Relaxed structures from a DFT study of these cases:
- a regular Si-Si bond with added H and OH near the interface of nitrided SiO2 on Si(001)
- a regular Si-Si bond near the interface of nitrided SiO2 on Si(001)

They can include metastable forms and reference structures, such as a clean host or a free molecule. Learned potentials proposed many of the starting structures, and made any amorphous part.

A periodic cell (H7N9O80Si169, charge +1, net moment 1 μB), relaxed in r2SCAN:
265
Lattice="12.1738 0 0 0 12.1738 0 0.1774 0.0424 29.7856" pbc="T T T"
O 0.754 5.762 0.128
O 4.867 9.848 0.171
O 7.223 2.583 0.311
Si 10.704 11.724 0.324
Si 1.619 0.281 0.356
Si 8.771 3.047 0.541
Si 4.041 5.384 0.535
O 1.303 3.401 0.628
Si 10.779 7.881 0.586
Si 6.365 10.367 0.599
Si 5.785 1.91 0.651
Si 8.496 6.996 0.715
Si 3.419 9.277 0.712
Si 0.085 6.338 1.55
Si 9.802 1.262 1.732
Si 1.421 2.209 1.741
Si 10.946 9.877 1.806
Si 4.863 3.67 1.893
Si 8.618 4.964 1.88
Si 3.763 7.287 1.871
Si 7.354 8.643 1.897
Si 6.106 0.037 2.003
Si 2.422 10.936 1.965
Si 11.652 1.844 3.092
Si 10.566 5.44 3.079
Si 1.843 6.758 3.115
Si 8.033 0.619 3.204
Si 3.091 2.975 3.24
Si 6.746 4.324 3.185
Si 5.561 7.922 3.232
Si 9.167 9.288 3.236
Si 0.596 10.308 3.238
Si 4.243 11.642 3.293
Si 9.86 7.326 4.438
Si 0.039 0.032 4.529
Si 7.383 2.478 4.529
Si 11.063 3.652 4.517
Si 2.437 4.888 4.483
Si 6.155 6.107 4.593
Si 1.255 8.508 4.581
Si 4.903 9.76 4.568
Si 3.705 1.253 4.682
Si 8.58 11.032 4.655
Si 1.842 0.629 5.944
Si 5.581 1.862 5.939
Si 9.214 3.082 5.879
Si 0.668 4.28 5.904
Si 4.277 5.494 5.873
Si 8.031 6.724 5.859
Si 11.601 7.925 5.909
Si 3.087 9.139 5.92
Si 6.726 10.388 5.933
Si 10.431 11.618 5.951
Si 7.382 8.538 7.244
Si 6.142 0.03 7.306
Si 9.807 1.272 7.281
Si 1.266 2.473 7.291
Si 4.921 3.692 7.268
Si 8.605 4.908 7.254
Si 0.045 6.106 7.266
Si 3.697 7.308 7.272
Si 11.02 9.759 7.28
Si 2.477 10.967 7.276
Si 7.987 0.635 8.631
Si 3.102 3.072 8.636
Si 6.756 4.315 8.61
Si 10.409 5.518 8.636
Si 1.865 6.713 8.63
Si 5.546 7.927 8.603
Si 9.184 9.158 8.627
Si 0.671 10.356 8.64
Si 4.3 11.587 8.635
Si 11.62 1.875 8.65
Si 0.062 0.022 9.976
Si 3.683 1.235 9.989
Si 7.369 2.471 9.958
Si 11.027 3.708 10
Si 2.496 4.903 10.002
Si 6.15 6.129 9.999
Si 9.786 7.339 10.001
Si 1.271 8.535 10.002
Si 4.922 9.749 9.977
Si 8.581 10.979 9.993
Si 5.533 1.856 11.291
Si 9.189 3.105 11.32
Si 6.74 10.371 11.338
Si 10.424 11.581 11.331
Si 1.866 0.617 11.366
Si 0.684 4.279 11.37
Si 4.309 5.56 11.364
Si 7.967 6.729 11.377
Si 11.61 7.953 11.359
Si 3.102 9.13 11.356
Si 9.84 1.271 12.623
Si 4.946 3.693 12.622
Si 6.11 0.039 12.663
Si 1.277 2.438 12.739
Si 8.575 4.888 12.729
Si 12.244 6.126 12.689
Si 7.341 8.56 12.727
Si 11.002 9.777 12.735
Si 2.458 10.937 12.709
Si 3.715 7.369 12.8
Si 7.991 0.708 13.905
Si 3.184 3.052 14.002
Si 10.452 5.475 14.041
Si 4.279 11.568 14.034
Si 11.613 1.796 14.09
Si 6.702 4.287 14.05
Si 1.841 6.723 14.12
Si 9.161 9.182 14.077
Si 0.662 10.303 14.126
Si 5.557 8 14.177
Si 7.335 2.439 15.347
Si 2.533 4.834 15.349
Si 9.789 7.291 15.349
Si 8.496 11.107 15.3
Si 3.756 1.234 15.378
Si 11.042 3.659 15.432
Si 6.148 6.081 15.462
Si 4.955 9.893 15.548
Si 12.242 12.12 15.476
Si 1.193 8.497 15.575
H 8.562 4.942 16.421
Si 5.744 1.295 16.642
Si 9.01 3.498 16.582
Si 1.854 0.893 16.717
Si 0.872 3.872 16.679
Si 4.172 5.823 16.717
Si 7.935 6.947 16.708
Si 6.603 11.226 16.713
Si 10.227 11.847 16.679
Si 3.186 8.889 16.799
Si 11.394 8.03 16.87
H 10.841 9.411 16.887
O 9.995 1.314 17.013
O 3.701 7.355 17.021
O 7.277 8.49 17
O 1.319 2.375 17.224
H 10.386 1.543 17.865
H 5.555 1.856 18.006
O 0.734 4.868 17.956
O 2.3 12.144 18
O 8.94 3.418 18.23
O 4.234 5.16 18.211
N 9.965 11.156 18.259
N 3.019 9.487 18.439
O 0.421 10.418 18.414
N 7.178 10.795 18.364
Si 7.048 9.078 18.509
Si 1.958 10.783 18.823
Si 8.402 6.649 19.006
O 5.568 8.704 19.004
Si 8.491 11.634 19.095
O 8.279 1.089 19.241
Si 11.189 7.422 19.253
Si 11.214 10.493 19.259
O 8.119 8.24 19.419
Si 8.355 2.69 19.55
Si 0.844 5.188 19.537
O 7.156 5.756 19.51
Si 4.077 8.726 19.602
Si 3.808 5.58 19.729
N 9.945 6.171 19.663
O 0.43 6.753 19.728
O 3.699 7.184 19.937
O 6.868 3.212 19.978
O 2.346 4.95 20.072
N 10.982 8.955 20.095
O 11.877 4.299 20.27
O 1.978 11.033 20.417
O 11.324 11.669 20.395
Si 6.538 4.7 20.559
O 8.746 11.151 20.627
Si 10.362 4.762 20.695
O 4.944 4.921 20.68
N 9.396 3.263 20.823
O 4.058 9.613 20.965
Si 10.08 11.644 21.444
Si 2.932 10.571 21.639
Si 10.745 8.964 21.828
O 7.342 5.006 21.936
O 9.84 0.866 22.127
O 10.499 5.318 22.233
Si 9.323 2.372 22.337
O 9.44 8.137 22.286
O 3.491 11.936 22.292
O 10.48 10.456 22.437
O 12.053 8.44 22.628
O 2.175 9.703 22.759
O 5.855 0.496 23.094
O 7.856 2.227 23.051
O 10.395 2.992 23.36
Si 7.041 5.643 23.39
Si 10.999 4.476 23.529
O 5.446 5.504 23.472
Si 4.312 0.316 23.555
O 0.433 4.43 23.596
O 7.405 7.213 23.556
Si 0.972 9.095 23.629
Si 8.726 8.142 23.751
Si 6.992 1.218 23.999
O 2.898 5.238 24.011
O 3.86 1.773 24.145
O 8.39 9.638 24.309
O 7.796 4.778 24.535
O 7.928 0.066 24.587
Si 4.372 5.422 24.644
O 1.473 7.911 24.608
O 0.389 10.264 24.572
Si 1.572 4.633 24.71
H 9.616 7.5 24.712
O 4.143 11.399 24.742
O 10.383 5.04 24.91
O 10.298 11.431 25.085
O 6.188 1.949 25.246
Si 8.742 10.981 25.155
Si 4.63 2.453 25.432
O 1.875 3.283 25.542
O 4.658 4.074 25.5
O 4.524 6.78 25.511
Si 8.984 4.64 25.632
Si 11.676 10.912 25.739
O 1.085 5.641 25.855
O 5.359 9.386 25.881
Si 0.911 7.216 25.957
Si 4.354 10.645 26.137
O 9.06 3.138 26.239
O 11.515 7.457 26.212
Si 5.271 7.861 26.459
O 0.364 12.059 26.481
O 2.974 9.992 26.711
O 8.373 10.747 26.712
O 6.754 7.367 26.792
N 3.77 2.033 26.89
O 8.725 5.646 26.851
O 11.276 9.89 26.922
Si 2.291 2.927 27.066
O 1.71 7.749 27.245
O 4.855 11.733 27.25
O 9.231 8.193 27.267
Si 10.829 8.406 27.317
O 10.801 1.487 27.48
Si 8.158 7.007 27.478
Si 9.397 2.264 27.567
H 7.269 1.333 27.703
O 1.159 2.022 27.745
Si 2.872 8.727 27.728
Si 12.249 0.845 27.752
N 8.233 1.047 27.832
O 4.31 7.961 27.767
Si 4.21 0.836 28.035
O 2.347 4.244 28.038
Si 8.444 11.55 28.112
O 9.536 3.311 28.82
O 11.368 8.085 28.796
O 9.859 11.337 28.9
O 2.953 0.401 28.968
O 5.344 1.476 29.002
O 7.295 10.861 29.023
O 7.936 6.787 29.054
H 5.133 5.631 29.168
O 2.561 9.184 29.237
N 0.217 0.104 29.341
Si 2.099 4.696 29.59

A periodic cell (H7N9O80Si169, charge +1, net moment 1 μB), relaxed in r2SCAN:
265
Lattice="12.1738 0 0 0 12.1738 0 0.1774 0.0424 29.7856" pbc="T T T"
O 0.75 5.759 0.131
O 4.871 9.844 0.172
O 7.221 2.582 0.308
Si 10.704 11.725 0.322
Si 1.619 0.281 0.354
Si 8.768 3.046 0.538
Si 4.036 5.382 0.537
O 1.298 3.398 0.626
Si 10.778 7.878 0.582
Si 6.368 10.366 0.602
Si 5.784 1.909 0.653
Si 8.495 6.996 0.71
Si 3.422 9.276 0.71
Si 0.081 6.338 1.552
Si 9.798 1.262 1.73
Si 1.417 2.207 1.741
Si 10.944 9.876 1.802
Si 4.859 3.667 1.895
Si 8.614 4.964 1.876
Si 3.759 7.286 1.872
Si 7.353 8.64 1.898
Si 6.104 0.036 2.004
Si 2.42 10.933 1.961
Si 11.647 1.844 3.092
Si 10.561 5.441 3.079
Si 1.84 6.759 3.117
Si 8.029 0.62 3.205
Si 3.085 2.974 3.24
Si 6.742 4.324 3.185
Si 5.558 7.921 3.233
Si 9.166 9.287 3.236
Si 0.593 10.307 3.236
Si 4.239 11.641 3.292
Si 9.856 7.326 4.44
Si 0.033 0.031 4.528
Si 7.377 2.478 4.529
Si 11.056 3.652 4.517
Si 2.43 4.888 4.483
Si 6.149 6.106 4.594
Si 1.25 8.509 4.582
Si 4.898 9.759 4.568
Si 3.696 1.251 4.681
Si 8.575 11.031 4.654
Si 1.833 0.629 5.945
Si 5.572 1.862 5.938
Si 9.207 3.084 5.88
Si 0.661 4.282 5.905
Si 4.27 5.493 5.873
Si 8.024 6.726 5.861
Si 11.596 7.925 5.911
Si 3.081 9.141 5.921
Si 6.719 10.388 5.934
Si 10.424 11.619 5.951
Si 7.371 8.539 7.246
Si 6.133 0.031 7.305
Si 9.799 1.275 7.281
Si 1.257 2.475 7.292
Si 4.91 3.691 7.268
Si 8.596 4.909 7.257
Si 12.212 6.105 7.271
Si 3.686 7.307 7.272
Si 11.011 9.76 7.28
Si 2.468 10.969 7.279
Si 7.977 0.639 8.629
Si 3.091 3.075 8.641
Si 6.745 4.314 8.61
Si 10.4 5.519 8.641
Si 1.859 6.712 8.637
Si 5.532 7.926 8.605
Si 9.174 9.159 8.629
Si 0.659 10.356 8.641
Si 4.29 11.594 8.638
Si 11.61 1.879 8.651
Si 12.227 0.026 9.975
Si 3.675 1.242 9.997
Si 7.357 2.473 9.959
Si 11.014 3.709 10.005
Si 2.49 4.904 10.014
Si 6.135 6.126 9.998
Si 9.773 7.34 10.008
Si 1.253 8.534 10.007
Si 4.901 9.749 9.975
Si 8.57 10.982 9.989
Si 5.525 1.865 11.302
Si 9.175 3.103 11.324
Si 6.725 10.368 11.323
Si 10.413 11.585 11.326
Si 1.854 0.622 11.368
Si 0.671 4.286 11.377
Si 4.307 5.559 11.381
Si 7.95 6.721 11.376
Si 11.593 7.954 11.372
Si 3.075 9.142 11.36
Si 9.822 1.267 12.625
Si 6.088 0.028 12.65
Si 1.272 2.445 12.739
Si 4.961 3.7 12.656
Si 8.556 4.882 12.736
Si 12.222 6.124 12.709
Si 7.319 8.557 12.71
Si 10.987 9.788 12.737
Si 2.429 10.948 12.725
Si 3.69 7.379 12.794
Si 7.973 0.66 13.89
Si 3.176 3.062 14.008
Si 4.261 11.575 14.035
Si 11.601 1.804 14.082
Si 6.718 4.293 14.106
Si 10.42 5.468 14.062
Si 1.823 6.74 14.127
Si 9.14 9.165 14.056
Si 5.526 8.032 14.161
Si 0.623 10.339 14.154
Si 7.354 2.374 15.348
Si 2.529 4.852 15.348
Si 9.794 7.307 15.349
Si 8.475 11.06 15.293
Si 3.743 1.239 15.379
Si 11.058 3.652 15.444
Si 6.159 6.159 15.459
Si 12.199 12.169 15.514
Si 1.176 8.522 15.577
Si 4.939 9.911 15.556
Si 5.732 1.288 16.646
Si 9.079 3.313 16.642
Si 1.849 0.908 16.73
Si 0.885 3.885 16.7
Si 4.178 5.851 16.696
Si 7.955 7.034 16.727
Si 6.595 11.229 16.731
Si 10.16 11.868 16.672
H 9.765 1.14 16.807
O 8.319 4.812 16.815
Si 3.168 8.905 16.8
Si 11.391 8.045 16.879
H 10.815 9.416 16.921
O 3.671 7.367 17.021
O 7.312 8.583 17.013
O 1.35 2.398 17.241
H 7.631 4.713 17.492
H 5.556 1.87 18.003
O 0.726 4.879 17.973
O 2.312 12.154 18.003
O 9.262 3.053 18.248
O 4.255 5.172 18.183
N 9.948 11.199 18.275
N 2.998 9.489 18.444
O 0.413 10.455 18.405
N 7.153 10.825 18.396
Si 7.033 9.116 18.532
Si 1.951 10.797 18.827
Si 8.434 6.753 19.021
O 5.545 8.706 18.972
Si 8.483 11.613 19.143
Si 11.216 7.439 19.259
Si 11.209 10.527 19.257
O 8.223 1.034 19.37
O 7.193 5.785 19.432
O 8.084 8.308 19.491
Si 8.471 2.618 19.585
Si 0.863 5.204 19.551
Si 4.066 8.726 19.597
Si 3.836 5.577 19.708
N 9.957 6.202 19.692
O 0.461 6.774 19.731
O 6.989 3.272 19.843
O 3.717 7.177 19.938
O 2.375 4.948 20.059
N 10.999 8.975 20.089
O 11.898 4.339 20.311
O 1.977 11.042 20.421
O 11.329 11.682 20.41
Si 6.598 4.719 20.491
O 4.999 4.905 20.622
Si 10.378 4.782 20.731
O 8.773 11.092 20.659
N 9.436 3.262 20.873
O 4.056 9.614 20.959
Si 10.095 11.634 21.466
Si 2.94 10.582 21.637
Si 10.773 8.971 21.826
O 7.378 5.03 21.879
O 9.832 0.851 22.154
O 10.497 5.322 22.274
O 9.468 8.142 22.282
O 3.512 11.948 22.28
Si 9.353 2.367 22.378
O 10.524 10.455 22.459
O 12.085 8.435 22.613
O 2.191 9.724 22.769
O 5.869 0.513 23.09
O 7.878 2.237 23.082
Si 7.071 5.638 23.349
O 10.432 2.979 23.396
O 5.48 5.466 23.446
Si 4.326 0.329 23.548
O 7.415 7.213 23.521
O 0.457 4.442 23.595
Si 11.022 4.473 23.556
Si 0.989 9.099 23.627
Si 8.738 8.137 23.739
Si 7.004 1.219 24.011
O 2.929 5.231 23.994
O 3.873 1.784 24.142
O 8.402 9.628 24.306
O 7.846 4.78 24.487
O 7.928 0.054 24.592
Si 4.406 5.415 24.623
O 1.494 7.914 24.602
O 0.39 10.256 24.574
Si 1.603 4.638 24.704
H 9.614 7.48 24.703
O 4.154 11.411 24.734
O 10.417 5.025 24.946
O 10.3 11.426 25.093
Si 8.745 10.97 25.159
O 6.196 1.942 25.26
Si 4.64 2.456 25.435
O 1.894 3.287 25.537
O 4.681 4.078 25.501
O 4.562 6.785 25.468
Si 8.995 4.634 25.626
Si 11.681 10.905 25.742
O 1.124 5.647 25.85
Si 0.929 7.22 25.95
O 5.367 9.396 25.864
Si 4.361 10.653 26.127
O 9.049 3.131 26.234
O 11.53 7.45 26.201
Si 5.283 7.868 26.435
O 0.367 12.055 26.481
O 2.982 9.997 26.698
O 8.373 10.734 26.714
O 8.705 5.636 26.84
O 6.765 7.383 26.781
N 3.776 2.037 26.891
O 11.285 9.882 26.924
Si 2.296 2.929 27.064
O 1.712 7.761 27.242
O 4.858 11.736 27.246
O 9.245 8.18 27.253
Si 10.842 8.394 27.311
O 10.802 1.488 27.473
Si 8.162 7.005 27.469
Si 9.394 2.26 27.562
Si 12.249 0.847 27.748
H 7.27 1.325 27.694
O 1.159 2.023 27.734
O 4.314 7.955 27.738
Si 2.882 8.732 27.716
N 8.233 1.041 27.827
Si 4.212 0.837 28.034
O 2.346 4.244 28.04
Si 8.445 11.545 28.111
O 9.532 3.307 28.816
O 11.373 8.069 28.792
O 9.862 11.336 28.896
O 2.95 0.402 28.963
O 5.344 1.472 29.004
O 7.94 6.789 29.046
O 7.298 10.857 29.026
H 5.128 5.629 29.169
O 2.576 9.186 29.226
N 0.216 0.108 29.338
Si 2.095 4.694 29.591

A periodic cell (H7N9O80Si169, charge -1, net moment 1 μB), relaxed in r2SCAN:
265
Lattice="12.1738 0 0 0 12.1738 0 0.1774 0.0424 29.7856" pbc="T T T"
O 0.752 5.768 0.125
O 4.861 9.854 0.155
O 7.216 2.596 0.28
Si 10.699 11.724 0.339
Si 1.613 0.29 0.369
Si 4.038 5.385 0.546
Si 8.764 3.051 0.552
O 1.299 3.398 0.614
Si 10.774 7.876 0.592
Si 6.359 10.365 0.61
Si 5.786 1.919 0.662
Si 8.495 7.001 0.728
Si 3.42 9.283 0.725
Si 0.073 6.335 1.557
Si 9.791 1.265 1.73
Si 1.414 2.212 1.742
Si 10.943 9.873 1.8
Si 4.86 3.669 1.897
Si 8.614 4.968 1.877
Si 3.76 7.292 1.869
Si 7.347 8.646 1.9
Si 6.106 0.041 1.994
Si 2.419 10.939 1.965
Si 11.645 1.852 3.089
Si 10.559 5.452 3.084
Si 1.838 6.758 3.114
Si 8.027 0.624 3.21
Si 3.079 2.98 3.24
Si 6.743 4.33 3.192
Si 5.556 7.924 3.238
Si 9.166 9.286 3.237
Si 0.591 10.307 3.238
Si 4.241 11.648 3.293
Si 9.851 7.33 4.439
Si 0.032 0.036 4.515
Si 7.38 2.481 4.526
Si 11.05 3.657 4.513
Si 2.434 4.891 4.477
Si 6.147 6.112 4.599
Si 1.248 8.509 4.575
Si 4.895 9.766 4.562
Si 3.699 1.256 4.677
Si 8.575 11.032 4.651
Si 1.833 0.632 5.938
Si 5.572 1.871 5.94
Si 9.205 3.091 5.884
Si 0.66 4.285 5.9
Si 4.271 5.497 5.878
Si 8.022 6.733 5.869
Si 11.594 7.927 5.907
Si 3.08 9.142 5.92
Si 6.718 10.39 5.933
Si 10.424 11.624 5.95
Si 7.366 8.544 7.243
Si 6.134 0.035 7.296
Si 9.798 1.278 7.277
Si 1.258 2.477 7.283
Si 4.915 3.698 7.267
Si 8.593 4.914 7.251
Si 12.21 6.108 7.26
Si 3.689 7.314 7.269
Si 11.011 9.763 7.271
Si 2.467 10.972 7.273
Si 7.977 0.641 8.627
Si 11.611 1.881 8.648
Si 3.093 3.077 8.635
Si 6.748 4.321 8.611
Si 10.401 5.522 8.632
Si 1.857 6.718 8.629
Si 5.535 7.934 8.606
Si 9.175 9.164 8.621
Si 0.66 10.362 8.638
Si 4.291 11.592 8.632
Si 12.225 0.028 9.975
Si 3.674 1.24 9.989
Si 7.36 2.478 9.958
Si 11.017 3.714 9.998
Si 2.486 4.909 10.001
Si 6.139 6.135 10.001
Si 9.777 7.344 9.998
Si 1.26 8.54 10.001
Si 4.909 9.755 9.98
Si 8.572 10.984 9.99
Si 5.524 1.861 11.293
Si 9.18 3.108 11.32
Si 6.732 10.377 11.338
Si 10.411 11.587 11.331
Si 1.855 0.622 11.365
Si 0.673 4.285 11.369
Si 4.301 5.566 11.366
Si 7.958 6.733 11.377
Si 11.6 7.959 11.357
Si 3.089 9.138 11.358
Si 9.831 1.278 12.625
Si 4.936 3.699 12.624
Si 6.1 0.044 12.664
Si 1.268 2.445 12.742
Si 8.567 4.892 12.729
Si 12.235 6.132 12.691
Si 7.331 8.564 12.724
Si 10.993 9.784 12.736
Si 2.446 10.943 12.714
Si 3.703 7.374 12.802
Si 7.98 0.715 13.907
Si 3.174 3.058 14.006
Si 10.444 5.48 14.04
Si 4.268 11.573 14.039
Si 11.602 1.803 14.093
Si 6.692 4.292 14.05
Si 1.83 6.726 14.124
Si 9.152 9.189 14.075
Si 0.65 10.309 14.133
Si 5.55 8.004 14.174
Si 9.779 7.296 15.35
Si 8.485 11.113 15.303
Si 3.744 1.239 15.382
Si 7.323 2.447 15.353
Si 11.034 3.667 15.437
Si 2.523 4.839 15.36
Si 6.134 6.084 15.466
Si 4.943 9.895 15.55
Si 12.234 12.128 15.482
Si 1.187 8.5 15.579
H 8.552 4.947 16.438
Si 5.733 1.296 16.644
Si 9 3.502 16.583
Si 1.844 0.903 16.719
Si 0.86 3.875 16.68
Si 4.163 5.829 16.717
Si 7.926 6.946 16.703
Si 6.592 11.23 16.714
Si 10.216 11.853 16.676
Si 3.18 8.892 16.797
Si 11.386 8.03 16.869
H 10.83 9.408 16.919
O 9.972 1.316 17.027
O 7.271 8.491 17.009
O 3.691 7.359 17.052
O 1.306 2.38 17.244
H 10.425 1.558 17.844
H 5.546 1.847 18.014
O 0.721 4.867 17.968
O 2.291 12.158 18.013
O 8.937 3.424 18.238
O 4.232 5.165 18.218
N 9.96 11.162 18.265
N 3.016 9.495 18.445
O 0.419 10.422 18.422
N 7.171 10.798 18.373
Si 7.045 9.081 18.512
Si 1.955 10.791 18.823
Si 8.397 6.651 18.999
O 5.568 8.705 19.021
Si 8.485 11.636 19.096
Si 11.185 7.424 19.245
O 8.269 1.09 19.261
Si 11.208 10.496 19.256
O 8.115 8.241 19.424
Si 0.838 5.191 19.543
O 7.152 5.763 19.519
Si 8.351 2.693 19.552
Si 4.072 8.731 19.602
Si 3.804 5.587 19.73
N 9.939 6.172 19.67
O 0.423 6.756 19.739
O 6.865 3.216 19.988
O 3.694 7.189 19.951
O 2.342 4.957 20.081
N 10.978 8.957 20.095
O 11.875 4.306 20.291
O 1.974 11.04 20.421
O 11.321 11.668 20.4
Si 6.534 4.705 20.562
O 8.74 11.152 20.632
Si 10.356 4.769 20.702
O 4.939 4.926 20.687
N 9.392 3.265 20.829
O 4.053 9.616 20.97
Si 10.076 11.643 21.444
Si 2.927 10.574 21.639
Si 10.742 8.966 21.824
O 7.338 5.006 21.942
O 9.838 0.865 22.13
O 10.487 5.319 22.245
Si 9.322 2.372 22.338
O 9.437 8.139 22.287
O 3.487 11.939 22.296
O 10.475 10.456 22.439
O 12.049 8.444 22.628
O 2.17 9.708 22.761
O 5.851 0.501 23.092
O 7.856 2.226 23.056
O 10.397 2.988 23.361
Si 7.041 5.643 23.395
Si 10.992 4.476 23.537
O 5.445 5.512 23.474
Si 4.309 0.315 23.559
O 0.427 4.434 23.601
O 7.407 7.213 23.561
Si 0.966 9.102 23.631
Si 8.73 8.143 23.755
Si 6.988 1.219 24.003
O 2.896 5.242 24.006
O 3.855 1.771 24.149
O 8.393 9.637 24.314
O 7.794 4.776 24.538
O 7.919 0.059 24.583
Si 4.369 5.427 24.644
O 1.468 7.918 24.608
O 0.382 10.275 24.566
Si 1.572 4.638 24.713
H 9.624 7.497 24.708
O 4.147 11.392 24.74
O 10.376 5.03 24.92
O 10.295 11.44 25.079
O 6.181 1.951 25.244
Si 8.741 10.983 25.164
Si 4.622 2.454 25.439
O 1.88 3.291 25.541
O 4.657 4.076 25.493
O 4.518 6.786 25.506
Si 8.976 4.633 25.645
Si 11.671 10.918 25.741
O 1.087 5.65 25.853
O 5.359 9.389 25.884
Si 0.908 7.225 25.961
Si 4.353 10.648 26.144
O 9.047 3.131 26.245
O 11.51 7.457 26.206
Si 5.267 7.863 26.463
O 0.361 12.059 26.482
O 2.974 9.991 26.708
O 8.376 10.751 26.716
O 6.748 7.359 26.783
N 3.765 2.038 26.893
O 8.714 5.644 26.855
O 11.266 9.885 26.907
Si 2.286 2.934 27.074
O 1.707 7.759 27.243
O 9.223 8.19 27.241
O 4.849 11.744 27.245
Si 10.819 8.403 27.317
O 10.791 1.48 27.459
Si 8.151 7.009 27.485
Si 9.39 2.259 27.581
O 1.142 2.03 27.727
Si 2.87 8.732 27.739
Si 12.24 0.845 27.761
N 8.227 1.041 27.843
H 7.261 1.342 27.808
O 4.304 7.958 27.764
Si 4.205 0.843 28.047
O 2.343 4.252 28.036
Si 8.443 11.545 28.128
O 9.538 3.308 28.823
O 11.355 8.08 28.789
O 9.865 11.329 28.896
O 2.939 0.409 28.958
O 5.344 1.481 29.001
O 7.29 10.85 29.021
O 7.931 6.803 29.055
H 5.119 5.621 29.165
O 2.56 9.191 29.24
N 0.21 0.109 29.338
Si 2.098 4.702 29.599
